Relaxed structures from a DFT study of interstitial H near the interface of Hf0.5Zr0.5O2/SiO2 on Si(001)

They can include metastable forms and reference structures, such as a clean host or a free molecule. Learned potentials proposed many of the starting structures, and made any amorphous part.

A periodic cell (H5Hf17O130Si122Zr16, charge -1), relaxed in HSE06:
290
Lattice="10.8885 0 0 0 10.8885 0 1.0861 -0.355 38.0228" pbc="T T T"
O 2.842 2.739 0.195
Si 4.014 3.869 0.31
O 8.307 8.129 0.255
Si 9.452 9.28 0.284
Si 1.584 1.734 0.424
Si 2.006 7.074 0.364
Si 4.106 9.418 0.441
Si 7.191 6.981 0.511
Si 7.49 1.81 0.591
Si 9.162 3.584 0.628
Si 0.239 8.158 1.545
Si 2.822 0.072 1.634
Si 8.473 0.033 1.728
Si 5.66 2.801 1.675
Si 3.01 5.484 1.725
Si 8.298 5.396 1.814
Si 5.625 8.207 1.756
Si 0.09 2.77 1.858
Si 4.262 1.396 2.992
Si 9.78 6.808 3
Si 1.522 9.542 3.002
Si 1.546 4.173 3.07
Si 4.33 6.817 3.134
Si 7.025 9.586 3.056
Si 9.774 1.307 3.201
Si 6.916 4.119 3.172
Si 5.62 0.041 4.388
Si 8.34 2.72 4.442
Si 2.916 2.759 4.378
Si 0.204 5.502 4.442
Si 2.903 8.205 4.388
Si 8.398 8.18 4.37
Si 0.249 -0.04 4.494
Si 5.633 5.483 4.54
Si 1.596 1.387 5.785
Si 6.972 1.377 5.782
Si 4.239 4.097 5.803
Si 9.723 4.106 5.774
Si 1.559 6.86 5.779
Si 7.05 6.852 5.803
Si 9.728 9.512 5.794
Si 4.275 9.557 5.763
Si 8.355 0.013 7.108
Si 0.204 2.742 7.126
Si 5.625 2.743 7.133
Si 2.901 5.49 7.13
Si 5.653 8.206 7.133
Si 2.942 0.033 7.154
Si 8.383 5.463 7.159
Si 11.086 8.173 7.158
Si 4.305 1.391 8.517
Si 9.706 1.378 8.47
Si 1.552 4.131 8.48
Si 6.986 4.097 8.489
Si 4.286 6.826 8.487
Si 9.737 6.822 8.528
Si 1.562 9.543 8.491
Si 7.022 9.561 8.494
Si 11.046 -0.007 9.817
Si 8.333 2.724 9.842
Si 2.946 2.803 9.82
Si 2.944 8.198 9.849
Si 5.689 0.036 9.856
Si 5.64 5.461 9.853
Si 11.091 5.458 9.872
Si 8.359 8.19 9.865
Si 1.551 1.4 11.05
Si 9.669 4.108 11.178
Si 1.577 6.836 11.204
Si 6.983 6.83 11.212
Si 4.357 9.546 11.189
Si 7.015 1.372 11.276
Si 4.307 4.118 11.258
Si 9.694 9.551 11.252
Si 2.973 0.115 12.366
Si 11.039 2.671 12.4
Si 5.667 2.745 12.644
Si 2.958 5.529 12.587
Si 8.336 5.486 12.569
Si 5.68 8.186 12.629
Si 11.096 8.187 12.559
Si 8.315 -0.029 12.681
Si 1.504 4.059 13.669
Si 1.676 9.626 13.686
Si 4.265 1.333 13.916
Si 9.77 1.342 13.898
Si 9.722 6.844 13.935
Si 7.011 4.133 14.009
Si 4.26 6.908 14.041
Si 6.998 9.491 14.15
Si 2.596 2.546 15.03
Si 0.555 0.197 15.095
Si 10.923 5.194 15.05
Si 8.712 2.974 15.179
Si 3.276 8.775 15.156
Si 5.079 10.41 15.209
Si 5.859 5.755 15.324
Si 8.235 7.869 15.487
O 1.551 1.405 15.559
O 9.827 4.095 15.631
O 7.051 6.784 15.737
H 0.819 5.808 16.141
O 2.995 3.423 16.334
O 8.156 2.208 16.503
O 11.168 10.215 16.454
H 5.341 -0.06 16.614
O 2.466 8.628 16.596
O 5.187 5.355 16.742
O 8.87 8.113 16.985
Si 1.263 9.349 17.434
Si 2.554 3.442 17.895
Si 7.883 2.693 18.03
O 6.456 3.46 17.974
O 9.998 5.948 18.008
O 1.055 4.07 18.054
O 11.231 8.244 18.148
Si 5.333 4.608 18.165
Si 9.782 7.536 18.222
O 2.575 1.924 18.398
O 9.228 3.505 18.451
O 1.937 10.287 18.544
O 3.817 4.194 18.601
Si 10.484 4.533 18.657
O 7.616 1.442 18.979
O 5.951 5.532 19.332
Si 2.014 0.782 19.371
O 9.114 7.824 19.685
O 11.404 1.257 19.808
O 6.719 10.078 20.015
O 10.7 4.733 20.226
Si 7.572 0.541 20.318
O 9.152 0.242 20.64
O 2.947 0.615 20.655
Si 6.382 5.168 20.866
Si 10.473 1.028 21.096
O 7.824 4.497 21.093
Si 9.248 8.006 21.307
Hf 6.013 8.761 21.31
O 5.258 4.144 21.463
O 4.132 8.219 21.537
O 7.009 1.271 21.632
O 6.386 6.634 21.561
O 3.248 5.788 21.717
O 10.358 9.001 21.788
O 10.111 2.399 21.938
Zr 9.709 4.467 21.867
O 2.794 3.198 22.105
O 9.375 6.572 22.088
O 7.883 8.518 22.076
Si 3.86 4.386 22.208
O 1.611 7.767 22.194
O 11.347 0.347 22.296
Si 3.102 7.274 22.334
Hf 2.928 1.091 22.567
O 5.641 10.054 22.744
O 11.283 4.795 23.183
Zr 0.797 9.261 23.218
O 2.743 10.04 23.314
Zr 7.588 6.688 23.418
Hf 6.583 0.854 23.532
O 4.659 1.594 23.484
O 1.628 1.888 23.833
O 6.438 5.034 23.816
O 3.857 4.552 23.874
Hf 10.469 1.589 24.02
O 8.465 1.963 24.034
O 8.856 4.915 23.951
O 3.477 7.314 23.988
Hf 1.856 3.879 24.244
O 5.952 7.65 24.21
Zr 4.466 9.345 24.378
Zr 10.469 6.058 24.746
O 10.707 -0.227 24.788
O 8.848 7.487 24.801
O 11.548 7.892 24.768
Hf 5.049 5.932 25.035
Zr 7.484 3.691 25.056
O 6.416 1.968 25.221
O 6.238 10.298 25.154
O 10.992 3.087 25.326
O 3.728 0.184 25.447
O 1.434 5.529 25.456
Zr 4.444 2.152 25.694
O 2.674 3.079 25.974
O 5.539 4.085 26.044
Hf 2.16 7.334 26.168
O 3.737 8.69 26.208
O 6.865 6.144 26.261
O 9.875 5.933 26.626
O 3.764 6.052 26.575
O 8.653 9.754 26.673
Hf 8.429 7.542 26.812
Hf 10.579 10.431 26.868
O 7.957 3.617 26.979
O 1.566 0.761 27.1
O 9.989 1.448 27.107
O 1.339 9.125 27.063
Zr 6.709 10.41 27.093
Hf 0.947 2.66 27.22
Zr 3.164 10.38 27.288
O 4.816 1.219 27.422
O 6.768 8.465 27.616
Zr 6.534 4.884 27.891
O 10.025 7.846 28.104
O 1.891 6.837 28.169
O 7.277 1.032 28.319
O 10.373 3.862 28.291
O 2.212 3.713 28.438
Hf 8.882 2.433 28.458
O 4.934 9.871 28.522
O 4.893 3.785 28.584
Zr 3.361 5.381 28.55
O 8.078 6.094 28.589
Hf 10 5.806 28.822
O 5.207 6.323 28.903
O 10.536 10.316 28.952
Zr 11.666 8.513 29.15
Zr 5.612 2 29.243
Hf 5.761 8.158 29.35
O 2.505 9.8 29.276
O 11.726 1.864 29.528
O 7.294 3.436 29.456
O 3.725 1.525 29.871
Hf 2.313 2.916 30.32
O 11.045 6.886 30.257
O 9.183 1.846 30.378
O 7.359 8.309 30.431
H 5.601 0.244 30.489
O 2.896 5.064 30.461
Hf 3.763 10.463 30.621
Zr 10.829 0.459 30.693
O 9.534 4.631 30.855
O 4.58 8.61 30.969
O 11.498 9.346 31.07
O 5.796 2.691 31.349
Zr 7.882 3.258 31.479
O 2.011 0.854 31.672
O 1.035 3.689 31.767
Si 7.668 8.462 31.994
Si 10.555 4.481 32.078
O 3.433 3.365 32.221
O 7.126 4.998 32.194
O 2.402 7.236 32.289
O 9.088 7.832 32.328
Hf 11.059 7.823 32.264
O 7.48 10.003 32.41
O 9.869 0.245 32.471
Zr 2.481 5.2 32.528
Si 4.812 2.661 32.628
O 3.26 9.871 32.749
O 7.719 1.757 32.758
O 11.204 5.788 32.762
O 6.474 7.648 32.842
Si 8.373 0.314 33.043
O 4.294 1.151 32.988
O 4.749 5.975 33.025
Hf 4.071 7.969 32.981
Si 2.784 0.499 33.068
O 9.763 3.576 33.203
Si 6.394 5.997 33.185
O 5.404 3.368 33.978
O 11.168 8.723 34.044
O 1.958 0.799 34.393
O 2.447 5.271 34.501
O 7.184 5.907 34.617
O 8.195 0.103 34.665
Si 9.976 3.441 34.844
O 3.44 7.683 34.872
O 11.499 2.88 35.207
O 8.789 2.52 35.404
O 9.618 4.913 35.405
O 9.282 7.467 35.396
Si 1.952 1.955 35.535
O 3.468 2.568 35.467
Si 5.087 2.84 35.489
Si 2.481 6.526 35.508
Si 10.767 8.159 35.478
Si 8.483 6.076 35.579
Si 7.779 1.276 35.678
O 6.175 1.624 35.661
O 11.87 7.045 35.866
O 5.411 3.841 36.742
O 10.794 9.248 36.722
O 1.873 1.253 37.002
O 2.923 5.949 36.973
O 7.86 6.013 37.085
O 8.117 0.806 37.183
H 10.733 3.657 37.326
H 5.844 9.635 37.258
O 4.099 7.941 38.004

A periodic cell (H4Hf17O130Si122Zr16), relaxed in r2SCAN:
289
Lattice="10.8885 0 0 0 10.8885 0 1.0861 -0.355 38.0228" pbc="T T T"
O 2.845 2.748 0.135
O 8.31 8.123 0.195
Si 4.022 3.877 0.28
Si 9.449 9.284 0.268
Si 1.587 1.746 0.409
Si 2.006 7.073 0.377
Si 4.106 9.41 0.413
Si 7.194 6.978 0.492
Si 7.502 1.812 0.576
Si 9.176 3.592 0.597
Si 0.238 8.167 1.538
Si 2.827 0.072 1.608
Si 5.667 2.804 1.649
Si 8.479 0.036 1.72
Si 3.025 5.483 1.719
Si 5.631 8.211 1.737
Si 0.098 2.781 1.844
Si 8.308 5.399 1.793
Si 4.268 1.398 2.972
Si 9.783 6.811 2.993
Si 1.529 9.55 2.992
Si 7.03 9.587 3.045
Si 1.556 4.175 3.063
Si 4.342 6.822 3.125
Si 9.784 1.313 3.191
Si 6.925 4.121 3.155
Si 5.626 0.045 4.378
Si 8.348 2.724 4.435
Si 2.925 2.758 4.371
Si 0.213 5.507 4.435
Si 2.911 8.208 4.38
Si 8.403 8.183 4.365
Si 0.259 -0.033 4.488
Si 5.646 5.486 4.53
Si 1.607 1.391 5.784
Si 6.98 1.38 5.776
Si 4.25 4.1 5.796
Si 9.732 4.109 5.77
Si 1.568 6.864 5.776
Si 7.058 6.855 5.801
Si 9.736 9.517 5.789
Si 4.283 9.561 5.758
Si 8.363 0.016 7.107
Si 0.213 2.747 7.127
Si 5.635 2.748 7.132
Si 2.912 5.493 7.128
Si 5.661 8.21 7.133
Si 2.951 0.036 7.155
Si 8.393 5.468 7.16
Si 0.206 8.178 7.157
Si 4.316 1.395 8.519
Si 9.716 1.381 8.473
Si 1.563 4.135 8.483
Si 6.996 4.101 8.492
Si 4.295 6.828 8.49
Si 9.746 6.827 8.531
Si 1.57 9.547 8.495
Si 7.031 9.565 8.497
Si 11.055 -0.003 9.826
Si 8.344 2.728 9.848
Si 2.957 2.805 9.827
Si 5.698 0.041 9.863
Si 5.65 5.465 9.86
Si 11.101 5.463 9.878
Si 2.952 8.2 9.855
Si 8.369 8.196 9.872
Si 1.562 1.403 11.063
Si 9.68 4.111 11.187
Si 1.585 6.839 11.216
Si 6.995 6.835 11.222
Si 4.363 9.551 11.196
Si 7.027 1.375 11.284
Si 4.318 4.121 11.268
Si 9.704 9.555 11.265
Si 2.98 0.115 12.384
Si 11.051 2.676 12.416
Si 2.966 5.529 12.6
Si 8.35 5.49 12.581
Si 5.688 8.193 12.638
Si 11.108 8.192 12.577
Si 8.326 -0.022 12.697
Si 5.68 2.747 12.656
Si 1.514 4.061 13.692
Si 1.683 9.63 13.714
Si 4.279 1.334 13.932
Si 9.784 1.348 13.918
Si 7.026 4.136 14.022
Si 9.735 6.847 13.956
Si 4.267 6.913 14.05
Si 7.003 9.501 14.168
Si 2.61 2.544 15.046
Si 0.565 0.203 15.127
Si 10.939 5.201 15.078
Si 8.732 2.985 15.196
Si 3.283 8.774 15.184
Si 5.085 10.415 15.24
Si 5.869 5.762 15.323
Si 8.239 7.874 15.497
O 1.567 1.407 15.607
O 9.847 4.101 15.687
O 7.06 6.784 15.776
H 0.843 5.821 16.162
O 3.027 3.42 16.353
O 8.169 2.212 16.522
O 11.175 10.223 16.497
H 5.346 -0.048 16.646
O 2.468 8.614 16.63
O 5.174 5.358 16.738
O 8.876 8.126 17.004
Si 1.27 9.344 17.463
Si 2.573 3.435 17.905
Si 7.881 2.696 18.04
O 6.455 3.469 17.995
O 9.995 5.945 18.017
O 1.057 4.036 18.061
Si 5.326 4.616 18.155
Si 9.781 7.538 18.231
O 11.232 8.248 18.199
O 2.635 1.92 18.431
O 9.226 3.497 18.504
O 3.815 4.214 18.628
Si 10.491 4.527 18.647
O 1.959 10.274 18.583
O 7.597 1.442 18.989
O 5.947 5.555 19.322
Si 2.049 0.78 19.385
O 9.093 7.811 19.701
O 11.44 1.286 19.806
O 6.726 10.063 20.025
O 10.732 4.754 20.223
Si 7.593 0.526 20.31
O 9.182 0.226 20.602
O 2.965 0.597 20.695
Si 6.372 5.172 20.842
Si 10.491 1.027 21.07
O 7.821 4.516 21.106
Si 9.223 8.02 21.313
Hf 5.994 8.77 21.323
O 5.26 4.138 21.458
O 6.365 6.63 21.559
O 7.064 1.246 21.65
O 4.124 8.209 21.708
Zr 9.724 4.47 21.839
O 3.229 5.765 21.757
O 10.329 9.022 21.8
O 10.103 2.392 21.929
O 2.795 3.167 22.096
O 9.368 6.585 22.112
O 7.851 8.533 22.093
Si 3.861 4.355 22.206
O 1.577 7.742 22.227
O 11.368 0.36 22.283
Si 3.058 7.233 22.402
Hf 2.996 1.078 22.593
O 5.502 10.159 22.652
O 11.292 4.804 23.18
Zr 0.776 9.276 23.225
Zr 7.579 6.628 23.387
O 2.73 10.051 23.395
Hf 6.563 0.835 23.525
O 4.731 1.735 23.529
O 1.668 1.869 23.855
O 3.857 4.516 23.884
O 6.446 4.975 23.865
Hf 10.489 1.605 23.975
O 8.446 1.948 24.04
O 8.859 4.874 23.976
O 3.396 7.262 24.082
O 5.891 7.597 24.134
Hf 1.844 3.88 24.243
Zr 4.503 9.274 24.347
O 10.723 -0.198 24.759
Zr 10.446 6.056 24.766
O 8.777 7.471 24.812
O 11.513 7.894 24.785
O 6.43 10.124 24.91
Hf 5.027 5.909 25.032
Zr 7.52 3.596 25.066
O 10.983 3.082 25.316
O 3.981 0.147 25.457
O 6.516 1.699 25.487
O 1.406 5.52 25.489
Zr 4.459 2.229 25.693
O 2.657 3.099 25.985
O 5.575 4.011 26.023
Hf 2.179 7.344 26.133
O 6.743 6.261 26.323
O 3.798 8.689 26.279
O 8.797 9.747 26.527
O 9.8 5.949 26.647
O 3.756 5.995 26.573
Hf 8.369 7.569 26.807
Hf 10.711 10.472 26.833
Zr 7.042 10.597 26.759
O 1.607 0.77 27.021
O 7.995 3.716 26.973
O 1.359 9.119 27.022
O 9.985 1.462 27.114
Hf 0.966 2.686 27.233
Zr 3.251 10.439 27.294
O 4.512 1.382 27.515
O 6.722 8.753 27.555
Zr 6.519 4.971 27.917
O 1.86 6.85 28.148
O 9.944 7.852 28.122
O 7.214 1.124 28.244
O 10.394 3.88 28.291
Hf 8.883 2.475 28.45
O 2.252 3.701 28.456
O 4.891 3.867 28.618
Zr 3.324 5.445 28.59
O 8.014 6.176 28.62
Hf 9.943 5.805 28.843
O 5.172 6.45 28.879
O 4.852 10.125 28.909
O 10.502 10.316 28.91
Zr 11.592 8.48 29.121
Zr 5.568 2.091 29.167
O 2.366 9.82 29.225
Hf 5.759 8.296 29.317
O 7.298 3.486 29.444
O 0.895 1.825 29.477
O 3.838 1.454 30.075
O 11.027 6.842 30.241
O 9.192 1.842 30.346
Hf 2.342 2.885 30.338
O 7.341 8.34 30.406
O 2.902 5.052 30.487
Hf 3.567 10.348 30.597
Zr 10.818 0.441 30.672
O 9.524 4.634 30.818
O 4.559 8.604 30.989
O 11.494 9.315 31.053
O 5.817 2.562 31.319
Zr 7.882 3.244 31.491
O 1.962 0.825 31.674
O 1.024 3.649 31.733
Si 10.552 4.463 32.043
Si 7.643 8.446 31.984
O 3.452 3.321 32.212
O 7.072 4.974 32.15
O 2.386 7.21 32.29
O 9.072 7.821 32.296
Hf 11.053 7.802 32.277
O 9.843 0.193 32.438
O 7.428 9.994 32.391
Si 4.821 2.581 32.612
Zr 2.493 5.166 32.564
O 11.195 5.761 32.748
O 7.718 1.728 32.756
O 6.448 7.62 32.814
O 3.165 9.817 32.763
Si 8.357 0.279 33.044
O 4.281 1.081 32.991
O 4.712 5.943 33.035
Hf 4.043 7.948 33.014
Si 2.75 0.464 33.077
O 9.728 3.559 33.15
Si 6.362 5.969 33.172
O 5.429 3.316 33.938
O 11.153 8.718 34.027
O 1.924 0.786 34.392
O 2.422 5.234 34.528
O 7.166 5.875 34.589
O 8.19 0.066 34.66
Si 9.954 3.43 34.81
O 3.404 7.651 34.882
O 11.485 2.883 35.148
O 9.607 4.911 35.35
O 9.248 7.469 35.349
O 8.765 2.506 35.359
O 3.461 2.566 35.413
Si 1.939 1.964 35.519
Si 5.088 2.822 35.469
Si 2.44 6.497 35.536
Si 10.735 8.155 35.47
O 6.163 1.592 35.649
Si 8.466 6.066 35.558
Si 7.772 1.252 35.672
O 11.822 7.016 35.844
O 5.417 3.846 36.698
O 10.786 9.255 36.694
O 1.855 1.277 36.987
O 2.883 5.926 36.993
O 7.854 5.998 37.062
O 8.134 0.789 37.167
H 5.842 9.624 37.225
H 10.744 3.66 37.289
O 4.105 7.924 37.963
